Relaxed structures from a DFT study of MoHCp adsorbed on Si-terminated hexagonal MoSi2(10-11)

They can include metastable forms and reference structures, such as a clean host or a free molecule. Learned potentials proposed many of the starting structures, and made any amorphous part.

A slab (C5H6Mo19Si42), relaxed in rev-vdW-DF2 with the first 27 atoms held:
72
Lattice="10.3614 0 0 -1.1248 10.3002 0 0 0 25" pbc="T T F"
Si 4.466 0.665 6
Si 9.451 2.389 6.018
Si 7.545 4.098 6
Si 2.169 5.822 6.018
Si 0.262 7.532 6
Si 5.248 9.255 6.018
Si 1.502 1.751 6.596
Si 4.58 5.184 6.596
Si 7.659 8.617 6.596
Si 7.383 1.099 7.139
Mo 5.476 2.832 7.148
Si 0.1 4.532 7.139
Mo 8.555 6.265 7.148
Si 3.179 7.965 7.139
Mo 1.273 9.699 7.148
Mo 9.818 0.487 7.717
Mo 2.536 3.92 7.717
Mo 5.614 7.354 7.717
Si 3.408 1.566 8.296
Mo 8.417 3.292 8.287
Si 6.487 4.999 8.296
Mo 1.134 6.726 8.287
Si -0.796 8.433 8.296
Mo 4.213 10.159 8.287
Si 0.491 2.657 8.839
Si 3.57 6.09 8.839
Si 6.649 9.524 8.839
Si 1.39 0.372 9.376
Si 6.363 2.098 9.435
Si 4.466 3.81 9.374
Si 9.431 5.542 9.422
Si 7.551 7.24 9.373
Si 2.166 8.97 9.41
Si 8.769 1.495 10.128
Si 1.467 4.917 10.095
Si 4.58 8.332 10.064
Mo 2.307 2.558 10.509
Mo 5.443 5.984 10.459
Mo 8.51 9.429 10.474
Si 4.292 0.831 10.572
Si 7.338 4.226 10.615
Si 0.079 7.707 10.585
Mo 2.518 7.055 11.149
Mo 6.72 0.143 11.177
Mo 9.755 3.642 11.246
Mo 5.235 3.068 11.617
Mo 8.353 6.5 11.623
Mo 1.099 9.869 11.589
Si 6.492 8.137 11.819
Si 0.444 1.226 11.925
Si 3.327 4.675 11.873
Si 0.439 5.917 12.25
Si 3.492 9.248 12.211
Si 7.507 2.306 12.4
Si 8.777 0.11 12.823
Si 3.28 1.679 12.774
Si 6.292 5.191 12.811
Si 4.508 6.816 12.792
Si 9.345 8.635 12.834
Si 1.414 3.446 12.903
H 9.082 3.98 13.011
Mo 9.559 2.405 13.765
H 8.431 0.281 15.688
C 8.912 1.255 15.695
C 8.244 2.517 15.691
H 7.17 2.676 15.652
H 0.74 0.733 15.794
C -0.038 1.492 15.773
C 9.242 3.536 15.784
H 9.057 4.609 15.781
C 0.155 2.905 15.855
H 1.11 3.413 15.952

A slab (C5H6Mo19Si42), relaxed in rev-vdW-DF2 with the first 27 atoms held:
72
Lattice="10.3614 0 0 -1.1248 10.3002 0 0 0 25" pbc="T T F"
Si 4.466 0.665 6
Si 9.451 2.389 6.018
Si 7.545 4.098 6
Si 2.169 5.822 6.018
Si 0.262 7.532 6
Si 5.248 9.255 6.018
Si 1.502 1.751 6.596
Si 4.58 5.184 6.596
Si 7.659 8.617 6.596
Si 7.383 1.099 7.139
Mo 5.476 2.832 7.148
Si 0.1 4.532 7.139
Mo 8.555 6.265 7.148
Si 3.179 7.965 7.139
Mo 1.273 9.699 7.148
Mo 9.818 0.487 7.717
Mo 2.536 3.92 7.717
Mo 5.614 7.354 7.717
Si 3.408 1.566 8.296
Mo 8.417 3.292 8.287
Si 6.487 4.999 8.296
Mo 1.134 6.726 8.287
Si -0.796 8.433 8.296
Mo 4.213 10.159 8.287
Si 0.491 2.657 8.839
Si 3.57 6.09 8.839
Si 6.649 9.524 8.839
Si 1.385 0.373 9.376
Si 6.366 2.087 9.421
Si 4.477 3.801 9.362
Si 9.444 5.54 9.431
Si 7.549 7.241 9.378
Si 2.158 8.991 9.416
Si 8.781 1.468 10.077
Si 1.466 4.914 10.102
Si 4.556 8.341 10.075
Mo 2.341 2.564 10.489
Si 7.381 4.256 10.543
Mo 5.402 5.982 10.524
Mo 8.52 9.416 10.461
Si 4.282 0.828 10.595
Si 0.065 7.671 10.608
Mo 2.487 7.081 11.098
Mo 6.72 0.176 11.178
Mo 9.799 3.591 11.182
Mo 5.282 3.017 11.585
Mo 8.336 6.496 11.619
Mo 1.062 9.929 11.615
Si 0.335 1.283 11.844
Si 3.431 4.697 11.818
Si 6.41 8.086 11.867
Si 7.686 2.391 12.216
Si 3.475 9.254 12.234
Si 0.367 5.797 12.328
Si 6.452 5.059 12.74
Si 3.224 1.716 12.82
Si 9.394 8.61 12.8
Si 7.606 10.241 12.796
Si 1.488 3.524 12.873
Si 4.338 6.926 12.862
Mo 2.348 5.732 13.881
H 3.472 4.483 14.149
H 1.405 8.469 14.845
H -0.371 6.443 15.126
C 1.622 7.483 15.249
C 0.688 6.4 15.366
C 2.874 7.037 15.764
H 3.78 7.631 15.838
C 1.375 5.288 15.943
H 0.943 4.318 16.173
C 2.728 5.678 16.174
H 3.504 5.057 16.611

A slab (C5H6Mo19Si42), relaxed in rev-vdW-DF2 with the first 27 atoms held:
72
Lattice="10.3614 0 0 -1.1248 10.3002 0 0 0 25" pbc="T T F"
Si 4.466 0.665 6
Si 9.451 2.389 6.018
Si 7.545 4.098 6
Si 2.169 5.822 6.018
Si 0.262 7.532 6
Si 5.248 9.255 6.018
Si 1.502 1.751 6.596
Si 4.58 5.184 6.596
Si 7.659 8.617 6.596
Si 7.383 1.099 7.139
Mo 5.476 2.832 7.148
Si 0.1 4.532 7.139
Mo 8.555 6.265 7.148
Si 3.179 7.965 7.139
Mo 1.273 9.699 7.148
Mo 9.818 0.487 7.717
Mo 2.536 3.92 7.717
Mo 5.614 7.354 7.717
Si 3.408 1.566 8.296
Mo 8.417 3.292 8.287
Si 6.487 4.999 8.296
Mo 1.134 6.726 8.287
Si -0.796 8.433 8.296
Mo 4.213 10.159 8.287
Si 0.491 2.657 8.839
Si 3.57 6.09 8.839
Si 6.649 9.524 8.839
Si 1.388 0.377 9.374
Si 6.352 2.109 9.422
Si 4.472 3.806 9.373
Si 9.448 5.536 9.41
Si 7.548 7.239 9.376
Si 2.16 8.965 9.435
Si 8.75 1.483 10.095
Si 1.502 4.899 10.064
Si 4.566 8.362 10.128
Mo 2.364 2.551 10.459
Mo 5.431 5.996 10.475
Mo 8.465 9.424 10.508
Si 4.259 0.792 10.615
Si 7.361 4.273 10.585
Si 0.089 7.697 10.572
Mo 9.801 3.621 11.149
Mo 6.676 0.209 11.244
Mo 2.516 7.01 11.176
Mo 5.274 3.067 11.623
Mo 8.382 6.436 11.588
Mo 1.031 9.935 11.617
Si 3.413 4.704 11.82
Si 0.248 1.242 11.873
Si 6.601 8.093 11.925
Si 7.721 2.483 12.249
Si 0.414 5.815 12.211
Si 3.304 9.172 12.4
Si 3.213 1.757 12.811
Si 1.431 3.383 12.792
Si 6.267 5.201 12.834
Si 4.574 6.977 12.824
Si -0.923 8.546 12.773
Si 8.695 0.012 12.902
H 6 0.544 13.012
Mo 5.356 9.271 13.765
H 4.278 7.129 15.698
C 4.737 8.115 15.702
C 4.04 9.361 15.693
H 2.962 9.495 15.655
C 6.138 0.103 15.78
H 5.929 1.171 15.773
H 6.937 7.644 15.799
C 6.141 8.384 15.776
H 8.37 0.032 15.945
C 6.302 9.802 15.852

A slab (C5H6Mo19Si42), relaxed in rev-vdW-DF2 with the first 27 atoms held:
72
Lattice="10.3614 0 0 -1.1248 10.3002 0 0 0 25" pbc="T T F"
Si 4.466 0.665 6
Si 9.451 2.389 6.018
Si 7.545 4.098 6
Si 2.169 5.822 6.018
Si 0.262 7.532 6
Si 5.248 9.255 6.018
Si 1.502 1.751 6.596
Si 4.58 5.184 6.596
Si 7.659 8.617 6.596
Si 7.383 1.099 7.139
Mo 5.476 2.832 7.148
Si 0.1 4.532 7.139
Mo 8.555 6.265 7.148
Si 3.179 7.965 7.139
Mo 1.273 9.699 7.148
Mo 9.818 0.487 7.717
Mo 2.536 3.92 7.717
Mo 5.614 7.354 7.717
Si 3.408 1.566 8.296
Mo 8.417 3.292 8.287
Si 6.487 4.999 8.296
Mo 1.134 6.726 8.287
Si -0.796 8.433 8.296
Mo 4.213 10.159 8.287
Si 0.491 2.657 8.839
Si 3.57 6.09 8.839
Si 6.649 9.524 8.839
Si 1.398 0.376 9.376
Si 6.364 2.1 9.413
Si 4.463 3.797 9.388
Si 9.44 5.53 9.408
Si 7.545 7.239 9.358
Si 2.175 8.951 9.391
Si 8.761 1.47 10.049
Si 1.485 4.894 10.102
Si 4.576 8.351 10.076
Mo 5.41 5.972 10.49
Si 0.057 7.638 10.531
Mo 8.504 9.421 10.488
Si 4.273 0.814 10.608
Mo 2.399 2.539 10.612
Si 7.362 4.259 10.565
Mo 9.764 3.626 11.139
Mo 6.704 0.196 11.169
Mo 2.5 7.073 11.16
Mo 5.33 3.084 11.631
Mo 8.335 6.472 11.578
Mo 1.011 9.778 11.573
Si 0.197 1.216 11.824
Si 3.424 4.802 11.788
Si 6.49 8.15 11.831
Si 7.677 2.403 12.215
Si 3.461 9.258 12.221
Si 0.338 5.934 12.293
Si 1.157 3.564 12.789
Si 6.36 5.223 12.799
Si 4.609 6.942 12.835
Si 9.318 8.529 12.8
Si 8.774 0.015 12.895
Si 2.533 1.197 13.079
H 4.725 2.302 13.262
Mo 3.297 3.287 13.793
H 3.019 5.992 15.188
H 5.422 4.766 15.421
C 3.185 4.949 15.449
C 4.452 4.299 15.572
C 2.172 3.99 15.746
H 1.102 4.185 15.78
C 4.216 2.937 15.922
C 2.807 2.746 16.035
H 4.977 2.173 16.066
H 2.306 1.819 16.303

A slab (C5H6Mo19Si42), relaxed in rev-vdW-DF2 with the first 27 atoms held:
72
Lattice="10.3614 0 0 -1.1248 10.3002 0 0 0 25" pbc="T T F"
Si 4.466 0.665 6
Si 9.451 2.389 6.018
Si 7.545 4.098 6
Si 2.169 5.822 6.018
Si 0.262 7.532 6
Si 5.248 9.255 6.018
Si 1.502 1.751 6.596
Si 4.58 5.184 6.596
Si 7.659 8.617 6.596
Si 7.383 1.099 7.139
Mo 5.476 2.832 7.148
Si 0.1 4.532 7.139
Mo 8.555 6.265 7.148
Si 3.179 7.965 7.139
Mo 1.273 9.699 7.148
Mo 9.818 0.487 7.717
Mo 2.536 3.92 7.717
Mo 5.614 7.354 7.717
Si 3.408 1.566 8.296
Mo 8.417 3.292 8.287
Si 6.487 4.999 8.296
Mo 1.134 6.726 8.287
Si -0.796 8.433 8.296
Mo 4.213 10.159 8.287
Si 0.491 2.657 8.839
Si 3.57 6.09 8.839
Si 6.649 9.524 8.839
Si 1.376 0.366 9.378
Si 6.363 2.11 9.42
Si 4.467 3.81 9.374
Si 9.46 5.539 9.432
Si 7.556 7.234 9.376
Si 2.143 8.967 9.42
Si 4.526 8.34 10.032
Si 8.762 1.456 10.068
Si 1.5 4.91 10.073
Mo 2.35 2.556 10.478
Mo 5.428 6.003 10.496
Mo 8.491 9.393 10.521
Si 4.274 0.832 10.567
Si 7.361 4.27 10.563
Si 0.058 7.698 10.709
Mo 6.685 0.207 11.125
Mo 9.792 3.578 11.144
Mo 2.518 7.086 11.16
Mo 5.256 3.062 11.606
Mo 8.334 6.431 11.626
Mo 1.129 9.922 11.616
Si 0.33 1.235 11.834
Si 6.375 8.146 11.786
Si 3.355 4.701 11.865
Si 7.639 2.446 12.23
Si 3.526 9.257 12.213
Si 0.402 5.6 12.259
Si 8.639 0.174 12.795
Si 3.269 1.734 12.81
Si 6.289 5.138 12.818
Si 1.493 3.375 12.853
Si 4.533 6.871 12.851
Si 8.418 8.397 13.137
H 0.305 9.49 13.213
Mo 0.359 7.676 13.467
H 2.209 5.714 14.85
C 1.519 6.519 15.096
H 2.838 8.338 15.076
C 1.852 7.903 15.22
H -0.434 5.438 15.383
C 0.125 6.371 15.387
C 0.661 8.609 15.566
C -0.401 7.662 15.681
H 0.576 9.683 15.712
H 8.938 7.883 15.978
